Relaxed structures from a DFT study of the etch step (*Si)2GeCl2 + HCl(g) → (*Si)GeCl3 + *SiH (HCl breaking the Ge-Si back bond; once the site has reacted with 1 Cl2) on Si0.5Ge0.5(100)-(2×1), with one Cl on each dimer atom

They can include metastable forms and reference structures, such as a clean host or a free molecule. Learned potentials proposed many of the starting structures, and made any amorphous part.

A slab (Cl11Ge28H17Si28), relaxed in r2SCAN+rVV10 with the first 32 atoms held:
84
Lattice="11.0667 0 0 0 11.0667 0 0 0 27.5" pbc="T T F"
H 3.596 0.844 6.008
H 9.13 0.837 6.005
H 4.705 1.918 6.013
H 10.255 1.961 6.027
H 0.814 3.578 6.035
H 6.37 3.603 6.013
H 1.926 4.693 6.019
H 7.489 4.716 6.039
H 9.122 6.337 6.039
H 3.593 6.367 6
H 4.722 7.495 6.027
H 10.248 7.492 6.04
H 0.82 9.111 6.042
H 6.348 9.117 6.04
H 1.931 10.231 6.012
H 7.464 10.232 6.009
Ge 2.767 0 6.954
Ge 8.3 0 6.954
Si 0 2.767 6.954
Ge 5.533 2.767 6.954
Ge 2.767 5.533 6.954
Si 8.3 5.533 6.954
Si 0 8.3 6.954
Si 5.533 8.3 6.954
Si 1.383 1.383 8.337
Ge 6.917 1.383 8.337
Si 4.15 4.15 8.337
Ge 9.683 4.15 8.337
Si 1.383 6.917 8.337
Si 6.917 6.917 8.337
Ge 4.15 9.683 8.337
Ge 9.683 9.683 8.337
Ge 0.02 0.015 9.742
Si 2.726 2.807 9.666
Si 0.053 5.52 9.697
Ge 5.533 5.537 9.742
Si 8.254 8.292 9.68
Si 5.545 11.045 9.706
Ge 8.313 2.773 9.759
Ge 2.758 8.276 9.756
Ge 4.111 1.379 10.977
Ge 9.659 6.895 10.992
Si 9.717 1.41 11.111
Si 1.387 4.151 11.119
Si 6.94 4.171 11.097
Ge 6.882 9.638 11.148
Si 1.4 9.687 11.097
Ge 4.157 6.919 11.265
Ge 5.478 2.808 12.372
Si 8.365 5.494 12.414
Ge 10.976 8.355 12.404
Si 2.82 11.023 12.386
Ge 8.282 0.085 12.479
Si 0.074 2.7 12.456
Ge 2.658 5.546 12.673
Si 5.584 8.269 12.7
Si 1.495 1.325 13.761
Ge 9.696 4.026 13.811
Si 9.751 9.869 13.793
Ge 6.759 1.381 13.862
Si 7.096 6.788 13.907
Si 4.097 9.714 13.915
Ge 4.215 4.158 13.985
Ge 1.117 7.004 14.018
Si 4.98 0.449 15.143
Ge 3.29 2.192 15.11
Ge 7.759 3.188 15.098
Ge 8.53 8.358 15.142
Ge 2.161 8.921 15.145
Si 0.475 10.743 15.052
Si 6.119 5.039 15.17
Si 10.85 5.442 15.322
Cl 6.927 8.995 16.439
Cl 1.325 4.761 16.459
Cl 9.297 5.515 16.712
Cl 10.151 8.365 16.677
Cl 11.033 0.482 16.861
Cl 8.148 2.441 17.088
Cl 5.646 5.511 17.105
Cl 5.303 0.311 17.159
Cl 2.89 2.337 17.235
Cl 2.702 8.514 17.199
H 8.065 10.324 18.309
Cl 8.406 10.742 19.474

A slab (Cl11Ge28H17Si28), relaxed in r2SCAN+rVV10 with the first 32 atoms held:
84
Lattice="11.0667 0 0 0 11.0667 0 0 0 27.5" pbc="T T F"
H 3.596 0.844 6.008
H 9.13 0.837 6.005
H 4.705 1.918 6.013
H 10.255 1.961 6.027
H 0.814 3.578 6.035
H 6.37 3.603 6.013
H 1.926 4.693 6.019
H 7.489 4.716 6.039
H 9.122 6.337 6.039
H 3.593 6.367 6
H 4.722 7.495 6.027
H 10.248 7.492 6.04
H 0.82 9.111 6.042
H 6.348 9.117 6.04
H 1.931 10.231 6.012
H 7.464 10.232 6.009
Ge 2.767 0 6.954
Ge 8.3 0 6.954
Si 0 2.767 6.954
Ge 5.533 2.767 6.954
Ge 2.767 5.533 6.954
Si 8.3 5.533 6.954
Si 0 8.3 6.954
Si 5.533 8.3 6.954
Si 1.383 1.383 8.337
Ge 6.917 1.383 8.337
Si 4.15 4.15 8.337
Ge 9.683 4.15 8.337
Si 1.383 6.917 8.337
Si 6.917 6.917 8.337
Ge 4.15 9.683 8.337
Ge 9.683 9.683 8.337
Ge 0.02 0.015 9.742
Si 2.726 2.807 9.665
Si 0.053 5.52 9.698
Ge 5.532 5.537 9.74
Si 8.255 8.292 9.68
Si 5.545 11.045 9.706
Ge 8.314 2.773 9.759
Ge 2.758 8.276 9.757
Ge 4.111 1.379 10.976
Ge 9.659 6.896 10.993
Si 9.719 1.412 11.11
Si 1.386 4.149 11.118
Si 6.938 4.172 11.094
Ge 6.884 9.638 11.147
Si 1.399 9.687 11.098
Ge 4.158 6.919 11.263
Ge 5.48 2.807 12.37
Si 8.359 5.496 12.412
Ge 10.977 8.354 12.408
Si 2.819 11.025 12.386
Ge 8.285 0.087 12.478
Si 0.073 2.7 12.459
Ge 2.657 5.546 12.67
Si 5.586 8.27 12.698
Si 1.498 1.328 13.766
Ge 9.686 4.027 13.805
Si 9.756 9.875 13.795
Ge 6.759 1.378 13.861
Si 7.097 6.793 13.909
Si 4.097 9.712 13.91
Ge 4.217 4.16 13.979
Ge 1.116 6.997 14.019
Si 4.979 0.445 15.139
Ge 3.298 2.197 15.11
Ge 7.755 3.187 15.099
Ge 8.539 8.361 15.145
Ge 2.167 8.913 15.141
Si 0.483 10.741 15.056
Si 6.116 5.042 15.169
Si 10.835 5.439 15.318
Cl 1.298 4.718 16.445
Cl 6.953 8.986 16.469
Cl 9.287 5.522 16.711
Cl 10.18 8.359 16.661
Cl 11.057 0.485 16.868
Cl 8.147 2.451 17.094
Cl 5.64 5.508 17.104
Cl 5.298 0.286 17.152
Cl 2.927 2.358 17.24
Cl 2.716 8.491 17.19
H 7.628 7.879 18.62
Cl 7.916 7.239 19.696

A slab (Cl11Ge28H17Si28), relaxed in r2SCAN+rVV10 with the first 32 atoms held:
84
Lattice="11.0667 0 0 0 11.0667 0 0 0 27.5" pbc="T T F"
H 3.596 0.844 6.008
H 9.13 0.837 6.005
H 4.705 1.918 6.013
H 10.255 1.961 6.027
H 0.814 3.578 6.035
H 6.37 3.603 6.013
H 1.926 4.693 6.019
H 7.489 4.716 6.039
H 9.122 6.337 6.039
H 3.593 6.367 6
H 4.722 7.495 6.027
H 10.248 7.492 6.04
H 0.82 9.111 6.042
H 6.348 9.117 6.04
H 1.931 10.231 6.012
H 7.464 10.232 6.009
Ge 2.767 0 6.954
Ge 8.3 0 6.954
Si 0 2.767 6.954
Ge 5.533 2.767 6.954
Ge 2.767 5.533 6.954
Si 8.3 5.533 6.954
Si 0 8.3 6.954
Si 5.533 8.3 6.954
Si 1.383 1.383 8.337
Ge 6.917 1.383 8.337
Si 4.15 4.15 8.337
Ge 9.683 4.15 8.337
Si 1.383 6.917 8.337
Si 6.917 6.917 8.337
Ge 4.15 9.683 8.337
Ge 9.683 9.683 8.337
Ge 0.02 0.015 9.742
Si 2.726 2.808 9.665
Si 0.053 5.52 9.697
Ge 5.532 5.538 9.74
Si 8.255 8.292 9.68
Si 5.545 11.045 9.706
Ge 8.314 2.772 9.759
Ge 2.757 8.277 9.758
Ge 4.111 1.378 10.976
Ge 9.66 6.897 10.992
Si 9.719 1.411 11.111
Si 1.386 4.15 11.118
Si 6.938 4.171 11.092
Ge 6.884 9.637 11.147
Si 1.398 9.687 11.1
Ge 4.157 6.919 11.264
Ge 5.48 2.807 12.368
Si 8.359 5.496 12.409
Ge 10.975 8.353 12.411
Si 2.819 11.025 12.387
Ge 8.286 0.085 12.478
Si 0.074 2.7 12.458
Ge 2.657 5.545 12.671
Si 5.585 8.268 12.698
Si 1.497 1.328 13.769
Ge 9.686 4.027 13.802
Si 9.753 9.874 13.799
Ge 6.759 1.378 13.859
Si 7.097 6.789 13.907
Si 4.097 9.712 13.911
Ge 4.218 4.158 13.978
Ge 1.117 6.997 14.022
Si 4.981 0.445 15.138
Ge 3.299 2.196 15.111
Ge 7.756 3.186 15.096
Ge 8.534 8.358 15.147
Ge 2.166 8.915 15.144
Si 0.482 10.741 15.058
Si 6.117 5.039 15.167
Si 10.833 5.438 15.317
Cl 1.294 4.705 16.44
Cl 6.936 8.97 16.464
Cl 9.287 5.526 16.71
Cl 10.169 8.36 16.67
Cl 0.002 0.484 16.873
Cl 8.155 2.448 17.088
Cl 5.643 5.502 17.102
Cl 5.309 0.288 17.15
Cl 2.936 2.364 17.242
Cl 2.715 8.501 17.193
H 7.61 7.87 18.621
Cl 7.846 7.179 19.678

A slab (Cl11Ge28H17Si28), relaxed in r2SCAN+rVV10 with the first 32 atoms held:
84
Lattice="11.0667 0 0 0 11.0667 0 0 0 27.5" pbc="T T F"
H 3.596 0.844 6.008
H 9.13 0.837 6.006
H 4.704 1.918 6.013
H 10.255 1.961 6.027
H 0.814 3.578 6.035
H 6.37 3.603 6.013
H 1.926 4.693 6.019
H 7.489 4.716 6.039
H 9.122 6.337 6.039
H 3.593 6.368 6
H 4.722 7.494 6.027
H 10.248 7.492 6.04
H 0.82 9.111 6.042
H 6.348 9.117 6.04
H 1.931 10.231 6.012
H 7.464 10.232 6.009
Ge 2.767 0 6.954
Ge 8.3 0 6.954
Si 0 2.767 6.954
Ge 5.533 2.767 6.954
Ge 2.767 5.533 6.954
Si 8.3 5.533 6.954
Si 0 8.3 6.954
Si 5.533 8.3 6.954
Si 1.383 1.383 8.337
Ge 6.917 1.383 8.337
Si 4.15 4.15 8.337
Ge 9.683 4.15 8.337
Si 1.383 6.917 8.337
Si 6.917 6.917 8.337
Ge 4.15 9.683 8.337
Ge 9.683 9.683 8.337
Si 2.735 2.803 9.665
Si 0.045 5.533 9.702
Ge 5.535 5.527 9.707
Ge 2.703 8.304 9.749
Si 8.26 8.317 9.686
Si 5.57 11.046 9.705
Ge 0.005 0.015 9.758
Ge 8.341 2.723 9.773
Ge 4.138 1.374 10.968
Si 6.936 4.137 11.033
Ge 9.657 6.926 11.005
Si 1.367 4.132 11.098
Si 9.717 1.352 11.202
Ge 4.135 6.93 11.152
Si 1.338 9.69 11.151
Ge 6.937 9.693 11.18
Si 8.273 5.527 12.32
Ge 5.568 2.749 12.366
Si 2.797 11.064 12.363
Si 0.052 2.72 12.491
Si 5.505 8.31 12.542
Ge 10.954 8.316 12.539
Ge 2.726 5.512 12.554
Ge 8.363 0.018 12.718
Ge 9.638 4.143 13.728
Si 6.956 6.889 13.713
Si 1.547 1.392 13.786
Si 4.134 9.762 13.816
Ge 4.275 4.164 13.858
Ge 1.317 6.96 13.95
Ge 6.853 1.45 14.017
Si 9.845 9.778 14.141
H 7.993 7.785 14.279
Si 4.993 0.45 15.119
Ge 3.386 2.274 15.09
Ge 7.75 3.44 15.142
Si 6.047 5.195 15.065
Si 10.916 5.52 15.135
Ge 2.313 8.871 15.104
Si 0.712 10.75 15.117
Cl 9.439 6.413 16.24
Cl 0.909 4.377 16.437
Ge 8.847 9.4 16.35
Cl 8.431 0.415 16.732
Cl 6.965 8.433 16.741
Cl 0.712 0.457 17.016
Cl 5.409 5.606 16.963
Cl 2.799 8.307 17.131
Cl 5.117 11.054 17.1
Cl 3.31 2.698 17.219
Cl 8.232 3.395 17.254
Cl 10.088 8.905 18.034
